Relaxed structures: P4/mbm Nb3Si2(100) on Fm-3m NbN(100)

2 cells of Nb3Si2(100) on 5 of NbN(100), with [001] along [01-3]; the film is strained by +3.6% and −0.4% in the plane and −1.0% along its normal. The learned potential PET-MAD placed the film on the substrate, for up to three pairs of terminations. DFT then relaxed up to 6 Å on each side of the interface, with the rest of the substrate held and the rest of the film rigid, and the same atoms of each slab alone.

The interface (30 N, 54 Nb and 16 Si atoms), relaxed in r2SCAN+rVV10:
100
Lattice="3.1143 6.2286 0 -6.2286 3.1143 0 0 0 40.32" pbc="T T F"
N -6.221 3.116 7.433
N -3.106 3.116 7.433
N 0.008 3.116 7.433
N -3.106 6.23 7.433
N 0.008 6.23 7.433
Nb -1.551 1.558 7.708
Nb -4.666 4.672 7.708
Nb -1.551 4.672 7.708
Nb 1.563 4.672 7.708
Nb -1.551 7.786 7.708
Nb 0.001 0.001 9.631
Nb -3.113 3.116 9.631
Nb 0.001 3.116 9.631
Nb -3.114 6.23 9.631
Nb 0.001 6.23 9.631
N -1.556 1.559 9.819
N -4.67 4.673 9.819
N -1.556 4.673 9.819
N 1.558 4.673 9.819
N -1.556 7.788 9.819
N 0 0 11.984
Nb -1.557 1.557 11.984
N -3.114 3.114 11.984
N 0 3.114 11.984
Nb -4.671 4.671 11.984
Nb -1.557 4.671 11.984
Nb 1.557 4.671 11.984
N -3.114 6.229 11.984
N 0 6.229 11.984
Nb -1.557 7.786 11.984
Nb 0.243 3.096 14.105
Nb 0.025 6.398 14.098
N -1.372 1.597 14.158
N -4.592 4.495 14.199
N -1.525 4.662 14.157
N 1.541 4.785 14.19
N -1.669 7.71 14.15
Nb -3.085 9.305 14.161
Nb -3.068 2.943 14.296
Nb -3.229 6.183 14.323
Nb -1.643 1.59 16.306
N -0.079 3.118 16.25
Nb 1.647 4.5 16.346
Nb -1.562 4.719 16.346
N 0.106 6.123 16.287
Nb -1.403 7.848 16.329
N -6.202 3.118 16.423
Nb -4.579 4.786 16.379
N -3.086 3.227 16.605
N -2.945 6.277 16.598
Nb 0.166 2.899 18.42
Nb -0.044 6.448 18.418
N -1.5 1.589 18.468
N 1.528 4.652 18.516
N -1.478 7.854 18.531
N -1.39 4.703 18.557
N -4.512 4.673 18.767
Nb -3.033 9.233 18.75
Nb -2.917 3.301 18.969
Nb -3.092 6.394 19.009
Nb 0.331 4.609 20.424
Nb -1.396 1.425 20.591
Nb -4.649 4.901 21.071
Si -3.719 2.456 21.277
Si -2.079 5.731 21.276
Nb -3.174 8.115 21.78
Nb -1.684 3.509 22.678
Nb 0.014 6.548 22.683
Si 0.992 3.98 22.915
Si -0.437 1.055 22.96
Nb -4.425 2.951 23.773
Nb -2.906 6.028 23.754
Si -2.112 1.772 24.639
Si -0.561 4.891 24.633
Nb 0.485 2.42 25.012
Nb 2.033 5.53 24.977
Nb -2.603 3.964 25.953
Nb -1.046 7.079 25.953
Si -5.216 3.314 26.279
Si -3.659 6.428 26.279
Nb -1.315 1.379 27.124
Nb 0.242 4.493 27.124
Si -3.643 2.554 27.967
Si -2.086 5.668 27.967
Nb -4.723 5.027 28.265
Nb -3.166 8.141 28.265
Nb -1.57 3.458 29.238
Nb -0.013 6.572 29.238
Si -0.54 0.991 29.629
Si 1.017 4.105 29.629
Nb -4.433 2.938 30.421
Nb -2.876 6.053 30.421
Si -2.09 1.765 31.362
Si -0.533 4.879 31.362
Nb 0.549 2.393 31.561
Nb 2.106 5.508 31.561
Nb -2.801 4.066 32.385
Nb -1.244 7.181 32.385
Si -5.224 3.333 32.953
Si -3.667 6.447 32.953

The strained slab of P4/mbm Nb3Si2(100) alone (24 Nb and 16 Si atoms), relaxed in r2SCAN+rVV10:
40
Lattice="3.1143 6.2286 0 -6.2286 3.1143 0 0 0 25.6" pbc="T T F"
Nb -1.456 1.461 6.623
Nb 0.101 4.575 6.623
Si -3.755 2.612 7.081
Si -2.198 5.726 7.081
Nb -4.719 5.04 7.797
Nb -3.162 8.154 7.797
Nb -1.589 3.475 8.513
Nb -0.032 6.59 8.513
Si -0.58 1.023 8.976
Si 0.978 4.138 8.976
Nb -4.514 2.992 9.727
Nb -2.957 6.106 9.727
Si -2.214 1.842 10.588
Si -0.657 4.956 10.588
Nb 0.372 2.493 10.975
Nb 1.929 5.607 10.975
Nb -2.712 4.039 11.918
Nb -1.155 7.153 11.918
Si -5.325 3.389 12.244
Si -3.768 6.503 12.244
Nb -1.424 1.454 13.089
Nb 0.133 4.568 13.089
Si -3.752 2.629 13.932
Si -2.195 5.743 13.932
Nb -4.832 5.102 14.231
Nb -3.275 8.216 14.231
Nb -1.679 3.532 15.204
Nb -0.122 6.647 15.204
Si -0.649 1.066 15.594
Si 0.908 4.18 15.594
Nb -4.542 3.013 16.386
Nb -2.984 6.127 16.386
Si -2.199 1.84 17.327
Si -0.642 4.954 17.327
Nb 0.44 2.468 17.527
Nb 1.997 5.582 17.527
Nb -2.91 4.141 18.35
Nb -1.353 7.255 18.35
Si -5.333 3.408 18.918
Si -3.776 6.522 18.918

The interface (30 N, 54 Nb and 16 Si atoms), relaxed in r2SCAN+rVV10:
100
Lattice="3.1143 6.2286 0 -6.2286 3.1143 0 0 0 38.4" pbc="T T F"
N -6.221 3.116 6.658
N -3.106 3.116 6.658
N 0.008 3.116 6.658
N -3.106 6.23 6.658
N 0.008 6.23 6.658
Nb -1.551 1.558 6.933
Nb -4.666 4.672 6.933
Nb -1.551 4.672 6.933
Nb 1.563 4.672 6.933
Nb -1.551 7.786 6.933
Nb 0.001 0.001 8.856
Nb -3.113 3.116 8.856
Nb 0.001 3.116 8.856
Nb -3.114 6.23 8.856
Nb 0.001 6.23 8.856
N -1.556 1.559 9.043
N -4.67 4.673 9.043
N -1.556 4.673 9.043
N 1.558 4.673 9.043
N -1.556 7.788 9.043
N 0 0 11.209
Nb -1.557 1.557 11.209
N -3.114 3.114 11.209
N 0 3.114 11.209
Nb -4.671 4.671 11.209
Nb -1.557 4.671 11.209
Nb 1.557 4.671 11.209
N -3.114 6.229 11.209
N 0 6.229 11.209
Nb -1.557 7.786 11.209
N -1.671 4.693 13.306
Nb -3 6.391 13.331
N -1.342 7.729 13.295
N -1.504 1.557 13.378
Nb -5.987 3.139 13.379
Nb 0.009 3.299 13.4
N 1.714 4.758 13.399
N -4.613 4.865 13.39
Nb -3.171 3.149 13.588
Nb 0.043 6.093 13.568
Nb -4.63 4.601 15.521
Nb -1.505 4.7 15.497
Nb 1.459 4.729 15.545
N -3.105 6.282 15.538
Nb -1.485 7.857 15.508
Nb -1.617 1.607 15.586
N 3.076 6.245 15.631
N 0.03 3.096 15.684
N -0.017 6.287 15.847
N -3.065 3.183 15.862
N -1.554 4.679 17.589
N -1.511 7.834 17.609
N -4.708 4.747 17.728
N 1.55 4.756 17.779
Nb -3.109 6.219 17.784
N -1.594 1.575 17.939
Nb -6.146 3.144 17.873
Nb -0.042 3.257 18.066
Nb -3.026 3.226 18.174
Nb -0.124 6.194 18.196
Nb -4.947 4.787 19.898
Nb 2.191 4.782 19.908
Si -2.376 5.64 20.137
Nb -1.712 1.402 20.157
Si -4.269 2.222 20.181
Nb -0.337 4.243 20.9
Si -5.848 3.194 21.75
Si -4.187 6.253 21.846
Nb -3.136 3.819 22.144
Nb -1.672 7.009 22.265
Nb -0.018 2.223 23.09
Nb 1.524 5.361 23.102
Si -2.574 1.584 23.329
Si -1.052 4.721 23.396
Nb -4.942 2.768 24.248
Nb -3.396 5.869 24.278
Si -1.041 0.8 25.098
Si 0.516 3.914 25.098
Nb -2.089 3.282 25.424
Nb -0.532 6.396 25.424
Nb -5.203 4.838 26.411
Nb -3.646 7.952 26.411
Si -4.155 2.357 26.737
Si -2.598 5.471 26.737
Nb -1.822 1.198 27.566
Nb -0.265 4.312 27.566
Si -5.71 3.142 28.431
Si -4.153 6.256 28.431
Nb -3.112 3.788 28.71
Nb -1.555 6.902 28.71
Nb -0.051 2.258 29.667
Nb 1.506 5.372 29.667
Si -2.639 1.605 30.018
Si -1.082 4.72 30.018
Nb -4.943 2.752 30.924
Nb -3.385 5.866 30.924
Si -1.116 0.844 31.742
Si 0.441 3.958 31.742
Nb -2.218 3.341 31.825
Nb -0.661 6.455 31.825

The strained slab of P4/mbm Nb3Si2(100) alone (24 Nb and 16 Si atoms), relaxed in r2SCAN+rVV10:
40
Lattice="3.1143 6.2286 0 -6.2286 3.1143 0 0 0 25.6" pbc="T T F"
Nb 0.84 1.793 6.879
Si -4.221 2.378 6.937
Nb 2.398 4.907 6.879
Si -2.664 5.493 6.937
Nb -1.857 1.196 7.753
Nb -0.3 4.31 7.753
Si -5.781 3.157 8.661
Si -4.224 6.272 8.661
Nb -3.218 3.823 9.064
Nb -1.661 6.938 9.064
Nb -0.051 2.238 9.966
Nb 1.506 5.353 9.966
Si -2.635 1.586 10.267
Si -1.078 4.7 10.267
Nb -4.972 2.755 11.134
Nb -3.415 5.869 11.134
Si -1.06 0.791 11.982
Si 0.497 3.905 11.982
Nb -2.109 3.273 12.307
Nb -0.551 6.387 12.307
Nb -5.223 4.829 13.294
Nb -3.666 7.943 13.294
Si -4.175 2.348 13.621
Si -2.618 5.462 13.621
Nb -1.842 1.189 14.45
Nb -0.285 4.303 14.45
Si -5.73 3.132 15.315
Si -4.173 6.247 15.315
Nb -3.132 3.779 15.593
Nb -1.575 6.893 15.593
Nb -0.071 2.249 16.551
Nb 1.486 5.363 16.551
Si -2.659 1.596 16.902
Si -1.102 4.711 16.902
Nb -4.962 2.742 17.808
Nb -3.405 5.857 17.808
Si -1.136 0.834 18.626
Si 0.421 3.949 18.626
Nb -2.238 3.332 18.709
Nb -0.681 6.446 18.709

The interface (30 N, 54 Nb and 16 Si atoms), relaxed in r2SCAN+rVV10:
100
Lattice="3.1143 6.2286 0 -6.2286 3.1143 0 0 0 38.4" pbc="T T F"
N -6.221 3.116 6.62
N -3.106 3.116 6.62
N 0.008 3.116 6.62
N -3.106 6.23 6.62
N 0.008 6.23 6.62
Nb -1.551 1.558 6.896
Nb -4.666 4.672 6.896
Nb -1.551 4.672 6.896
Nb 1.563 4.672 6.896
Nb -1.551 7.786 6.896
Nb 0.001 0.001 8.818
Nb -3.113 3.116 8.818
Nb 0.001 3.116 8.818
Nb -3.114 6.23 8.818
Nb 0.001 6.23 8.818
N -1.556 1.559 9.006
N -4.67 4.673 9.006
N -1.556 4.673 9.006
N 1.558 4.673 9.006
N -1.556 7.788 9.006
N 0 0 11.171
Nb -1.557 1.557 11.171
N -3.114 3.114 11.171
N 0 3.114 11.171
Nb -4.671 4.671 11.171
Nb -1.557 4.671 11.171
Nb 1.557 4.671 11.171
N -3.114 6.229 11.171
N 0 6.229 11.171
Nb -1.557 7.786 11.171
N -1.534 1.383 13.327
Nb -2.881 3.141 13.346
N -4.644 4.689 13.31
N 1.365 4.693 13.329
Nb -0.157 6.341 13.327
Nb -3.124 6.436 13.294
Nb -3.103 9.171 13.326
Nb -0.148 3.066 13.373
N -1.581 4.816 13.444
N -1.456 7.944 13.453
N -3.113 6.148 15.407
Nb -1.594 1.685 15.516
N -3.221 3.17 15.523
Nb 1.675 4.741 15.503
Nb -4.809 4.765 15.486
N 0.014 6.277 15.517
N 0 0.097 15.557
N 0.04 3.219 15.684
Nb -1.524 4.624 15.747
Nb -1.608 7.743 15.693
N -1.518 1.488 17.618
N 1.42 4.71 17.56
Nb -3.032 6.423 17.552
Nb -2.897 3.173 17.691
N -4.711 4.771 17.661
N -1.253 7.779 17.838
Nb -3.093 9.234 17.846
Nb -0.179 3.188 18.046
N -1.484 4.921 17.961
Nb 0.203 6.211 18.426
Si -4.807 4.591 19.504
Si -3.473 7.501 19.802
Nb -4.082 2.077 20.106
Nb -2.246 5.115 20.081
Nb -0.714 0.461 20.909
Nb 0.733 3.541 21.006
Si -1.827 2.855 21.166
Si -0.176 6.074 21.172
Nb -4.142 4.106 22.114
Nb -2.54 7.209 22.161
Si -0.249 2.126 22.938
Si 1.341 5.257 22.921
Nb -2.819 1.48 23.296
Nb -1.253 4.591 23.287
Nb -5.941 3.048 24.257
Nb -4.389 6.16 24.255
Si -3.32 3.686 24.591
Si -1.761 6.788 24.61
Nb -1.014 2.526 25.437
Nb 0.543 5.64 25.437
Si -4.906 4.483 26.28
Si -3.349 7.597 26.28
Nb -3.859 2.001 26.602
Nb -2.302 5.115 26.602
Nb -0.769 0.461 27.547
Nb 0.788 3.575 27.547
Si -1.813 2.926 27.923
Si -0.256 6.041 27.923
Nb -4.112 4.077 28.779
Nb -2.555 7.191 28.779
Si -0.184 2.113 29.517
Si 1.373 5.228 29.517
Nb -2.797 1.472 29.99
Nb -1.24 4.586 29.99
Nb -5.919 3.035 30.752
Nb -4.362 6.149 30.752
Si -3.37 3.706 31.402
Si -1.813 6.82 31.402
Nb -1.016 2.517 31.841
Nb 0.541 5.632 31.841

The strained slab of P4/mbm Nb3Si2(100) alone (24 Nb and 16 Si atoms), relaxed in r2SCAN+rVV10:
40
Lattice="3.1143 6.2286 0 -6.2286 3.1143 0 0 0 25.6" pbc="T T F"
Si -4.921 4.503 6.661
Si -3.364 7.618 6.661
Nb -4.078 2.135 7.249
Nb -2.521 5.249 7.249
Nb -0.724 0.458 8.072
Nb 0.833 3.573 8.072
Si -1.788 2.937 8.216
Si -0.231 6.051 8.216
Nb -4.159 4.123 9.206
Nb -2.602 7.238 9.206
Si -0.256 2.171 9.995
Si 1.301 5.286 9.995
Nb -2.817 1.504 10.386
Nb -1.26 4.619 10.386
Nb -5.989 3.093 11.346
Nb -4.432 6.207 11.346
Si -3.354 3.719 11.672
Si -1.797 6.833 11.672
Nb -1.043 2.562 12.508
Nb 0.514 5.676 12.508
Si -4.935 4.519 13.35
Si -3.378 7.633 13.35
Nb -3.888 2.037 13.672
Nb -2.331 5.152 13.672
Nb -0.798 0.497 14.617
Nb 0.759 3.611 14.617
Si -1.842 2.963 14.994
Si -0.285 6.077 14.994
Nb -4.141 4.113 15.85
Nb -2.584 7.228 15.85
Si -0.213 2.15 16.587
Si 1.344 5.264 16.587
Nb -2.826 1.508 17.061
Nb -1.269 4.622 17.061
Nb -5.948 3.071 17.823
Nb -4.391 6.186 17.823
Si -3.399 3.742 18.473
Si -1.842 6.856 18.473
Nb -1.045 2.554 18.911
Nb 0.512 5.668 18.911
